Relaxed point defects in Hf4Ti2C2N3 (C2/m)

Each is one defect in a periodic cell, named by the atoms that it adds and removes. Nearby atoms may have rearranged, and its site needn't be the most stable one. Unless it was free, the lattice is the bulk crystal's, which may come from another functional.

Cu in place of one Hf atom (C12CuHf23N18Ti12), relaxed in PBEsol:
66
Lattice="0 9.3433 0 -8.2382 -4.6716 0.0589 -3.7492 0 10.363" pbc="T T T"
C -2.76 -1.484 0.033
C -2.726 1.487 0.04
C -8.22 -1.484 0.084
C -8.229 1.491 0.076
C -5.487 3.195 0.052
Cu -7.325 -3.25 0.792
Hf -4.622 -1.614 1.335
Hf -4.559 1.63 1.349
Hf -1.762 3.009 1.341
Hf -1.821 6.296 1.316
Ti -7.461 -0.027 1.437
Ti -1.961 0.016 1.422
Hf -7.306 3.11 1.361
Ti -4.771 4.699 1.421
N -9.163 -0.008 2.646
N -3.686 0.005 2.623
N -6.426 1.564 2.647
N -3.677 3.141 2.622
N -3.702 6.212 2.6
N -6.395 -1.432 2.716
N -0.997 1.508 2.659
N -9.168 3.148 2.652
N -6.416 4.652 2.672
Ti -8.12 4.685 3.837
Ti -2.629 4.665 3.816
Hf -8.279 -1.646 3.889
Ti -5.369 0.024 3.858
Hf -8.289 1.623 3.93
Hf -2.813 1.62 3.925
Hf -5.535 3.057 3.939
Hf -5.583 6.315 3.86
Hf -2.813 7.725 3.887
C -10.1 -1.477 5.244
C -4.624 -1.488 5.201
C -4.62 1.498 5.234
C -7.367 3.19 5.225
C -7.363 6.16 5.215
C -1.875 6.165 5.179
Hf -9.18 -3.045 6.535
Hf -6.435 -1.615 6.511
Hf -6.441 1.617 6.53
Hf -9.186 3.062 6.535
Hf -3.689 3.069 6.513
Hf -3.697 6.285 6.486
Ti -9.339 0.007 6.597
Ti -3.847 0.003 6.578
Ti -6.599 4.672 6.582
N -11.04 -3.137 7.85
N -8.298 -1.531 7.818
N -11.04 0.007 7.847
N -5.553 0.002 7.802
N -8.302 1.546 7.823
N -5.55 3.14 7.812
N -8.297 4.675 7.813
N -5.551 6.214 7.794
N -2.814 7.799 7.773
Ti -7.255 0.001 9.032
Ti -9.989 4.673 9.039
Ti -4.514 4.68 9.004
Hf -10.159 -1.611 9.126
Hf -10.162 1.62 9.125
Hf -4.664 1.62 9.088
Hf -7.412 3.057 9.105
Hf -7.403 6.289 9.087
Hf -4.668 7.74 9.082
C -9.211 6.141 10.386

Cu in place of one Ti atom (C12CuHf24N18Ti11), relaxed in PBEsol:
66
Lattice="0 9.3433 0 -8.2382 -4.6716 0.0589 -3.7492 0 10.363" pbc="T T T"
C -2.745 -1.491 0.033
C -2.745 1.495 0.033
C -8.235 -1.495 0.077
C -8.235 1.499 0.077
Cu -4.509 4.674 0.779
Hf -1.836 3.063 1.336
Hf -1.836 6.284 1.336
Hf -7.289 -3.082 1.359
Hf -4.553 -1.652 1.354
Ti -7.471 0.002 1.433
Ti -1.982 0.002 1.407
Hf -4.553 1.657 1.355
Hf -7.289 3.086 1.359
N -6.417 -1.552 2.632
N -3.692 0.002 2.616
N -6.417 1.557 2.632
N -9.169 -3.128 2.662
N -9.178 0.002 2.659
N -9.169 3.132 2.662
N -3.636 3.082 2.69
N -6.538 4.674 2.734
N -3.636 6.266 2.69
Ti -5.377 0.002 3.84
Ti -2.632 4.674 3.843
Hf -8.281 -1.617 3.936
Hf -8.281 1.621 3.936
Hf -2.776 1.587 3.931
Hf -5.53 3.085 3.907
Ti -8.165 4.674 3.904
Hf -5.53 6.263 3.907
Hf -2.776 7.761 3.931
C -10.113 -1.486 5.249
C -4.619 -1.491 5.205
C -10.113 1.49 5.249
C -4.619 1.495 5.205
C -7.361 3.187 5.23
C -7.361 6.161 5.23
Hf -9.188 -3.051 6.54
Hf -6.44 -1.608 6.515
Hf -6.44 1.612 6.515
Hf -9.188 3.056 6.54
Hf -3.7 3.062 6.496
Hf -3.701 6.285 6.496
Ti -9.341 0.002 6.605
Ti -3.859 0.002 6.577
Ti -6.604 4.674 6.586
N -11.051 -3.13 7.84
N -8.307 -1.527 7.814
N -5.556 0.002 7.8
N -8.307 1.532 7.814
N -11.051 3.134 7.84
N -5.56 3.132 7.797
N -8.305 4.674 7.815
N -2.824 4.674 7.774
N -5.56 6.215 7.797
Ti -7.26 0.002 9.022
Ti -10.026 4.674 9.01
Ti -4.538 4.674 9.002
Hf -10.178 -1.594 9.105
Hf -10.178 1.599 9.105
Hf -4.675 1.617 9.085
Hf -7.422 3.043 9.082
Hf -7.422 6.305 9.082
Hf -4.675 7.731 9.085
C -9.263 -3.134 10.362
C -9.263 3.138 10.362

Cu in place of one C atom (C11CuHf24N18Ti12), relaxed in PBEsol:
66
Lattice="0 9.3433 0 -8.2382 -4.6716 0.0589 -3.7492 0 10.363" pbc="T T T"
C -2.739 -1.515 0.019
C -2.735 1.481 0.03
C -5.499 3.157 0.04
Cu 0 3.667 0
C 0 6.062 0
Hf -4.59 -1.602 1.303
Hf -4.562 1.602 1.345
Hf -7.326 3.045 1.339
Hf -1.812 6.213 1.279
Hf -7.306 -3.126 1.368
Ti -1.963 -0.024 1.378
Hf -1.916 3.013 1.416
Ti -4.718 4.68 1.391
Ti -7.305 0.106 1.754
N -3.674 -0.018 2.62
N -3.691 3.127 2.646
N -6.436 4.673 2.629
N -3.688 6.207 2.601
N -0.954 7.78 2.583
N -9.176 -3.166 2.672
N -6.411 -1.537 2.672
N -9.177 0.001 2.719
N -6.398 1.588 2.71
Ti -2.635 4.661 3.834
Hf -8.295 -1.622 3.937
Ti -5.365 -0.003 3.874
Hf -2.794 1.584 3.916
Hf -5.535 3.082 3.924
Ti -8.136 4.674 3.865
Hf -5.546 6.288 3.896
Hf -2.8 7.714 3.866
Hf -8.31 1.636 3.966
C -4.612 -1.485 5.193
C -4.625 1.483 5.213
C -7.375 3.187 5.229
C -1.875 3.171 5.182
C -7.362 6.154 5.209
C -1.875 6.169 5.182
Hf -9.193 -3.088 6.506
Hf -6.452 -1.589 6.498
Hf -6.442 1.616 6.526
Hf -3.692 3.049 6.485
Ti -6.622 4.668 6.548
Hf -3.677 6.308 6.456
Ti -9.353 -0.011 6.588
Ti -3.851 0.003 6.557
Hf -9.187 3.043 6.556
N -2.811 1.506 7.75
N -5.576 3.134 7.75
N -2.811 4.673 7.703
N -5.589 6.259 7.712
N -8.297 -1.544 7.776
N -5.551 0.002 7.792
N -8.299 1.536 7.821
N -11.034 3.108 7.839
N -8.313 4.654 7.802
Ti -4.682 4.778 8.668
Hf -10.071 -1.659 9.006
Ti -7.269 0.008 9.031
Ti -10.024 4.648 9.044
Hf -10.175 1.542 9.142
Hf -4.681 1.546 9.054
Hf -7.398 3.069 9.119
Hf -7.425 6.274 9.077
Hf -4.661 7.716 9.083
C -9.253 6.153 10.392

Cu in place of one N atom (C12CuHf24N17Ti12), relaxed in PBEsol:
66
Lattice="0 9.3433 0 -8.2382 -4.6716 0.0589 -3.7492 0 10.363" pbc="T T T"
C -8.231 1.502 0.061
Hf -1.881 3.197 1.235
Hf -7.189 -3.015 1.287
Hf -4.564 -1.609 1.328
Ti -2.093 -0.104 1.262
Hf -4.572 1.629 1.337
Hf -1.816 6.284 1.313
Ti -7.472 0.009 1.426
Hf -7.331 3.106 1.353
Ti -4.704 4.672 1.399
N -6.397 -1.506 2.628
N -3.714 0.002 2.601
N -6.43 1.563 2.62
N -3.709 3.166 2.615
N -6.391 4.673 2.643
N -3.675 6.235 2.623
Cu -9.172 -3.324 2.651
N -9.172 0.02 2.651
N -9.172 3.12 2.651
Ti -5.401 0 3.845
Ti -2.633 4.681 3.817
Hf -8.289 1.612 3.931
Hf -5.541 3.062 3.915
Hf -5.534 6.301 3.906
Hf -2.774 7.778 3.89
Hf -8.224 -1.475 4.008
Hf -2.916 1.657 3.956
Ti -8.011 4.568 3.981
C -4.605 -1.479 5.205
C -4.652 1.493 5.228
C -1.882 3.199 5.19
C -7.341 6.163 5.236
C -1.875 6.174 5.181
C -7.332 3.148 5.266
Hf -9.188 -3.068 6.49
Hf -6.432 -1.618 6.516
Hf -6.44 1.593 6.538
Hf -9.186 3.048 6.541
Hf -3.704 3.063 6.522
Hf -3.689 6.289 6.484
Ti -9.35 -0.003 6.605
Ti -3.845 0.001 6.583
Ti -6.59 4.671 6.602
N -11.046 -3.133 7.832
N -8.303 -1.551 7.8
N -11.046 0.009 7.833
N -5.551 -0.005 7.804
N -8.307 1.526 7.818
N -11.046 3.136 7.832
N -5.552 3.121 7.805
N -8.303 4.666 7.802
N -5.548 6.197 7.788
Ti -7.264 -0.001 9.004
Ti -10.009 4.672 9.024
Ti -4.504 4.669 9.001
Hf -10.15 -1.608 9.085
Hf -10.166 1.617 9.122
Hf -4.666 1.603 9.116
Hf -7.422 3.053 9.09
Hf -7.415 6.265 9.068
Hf -4.669 7.72 9.065
C -6.522 -1.523 10.34
C -11.973 -1.473 10.416
C -6.513 1.491 10.37
C -9.25 3.193 10.401
C -9.202 6.165 10.378
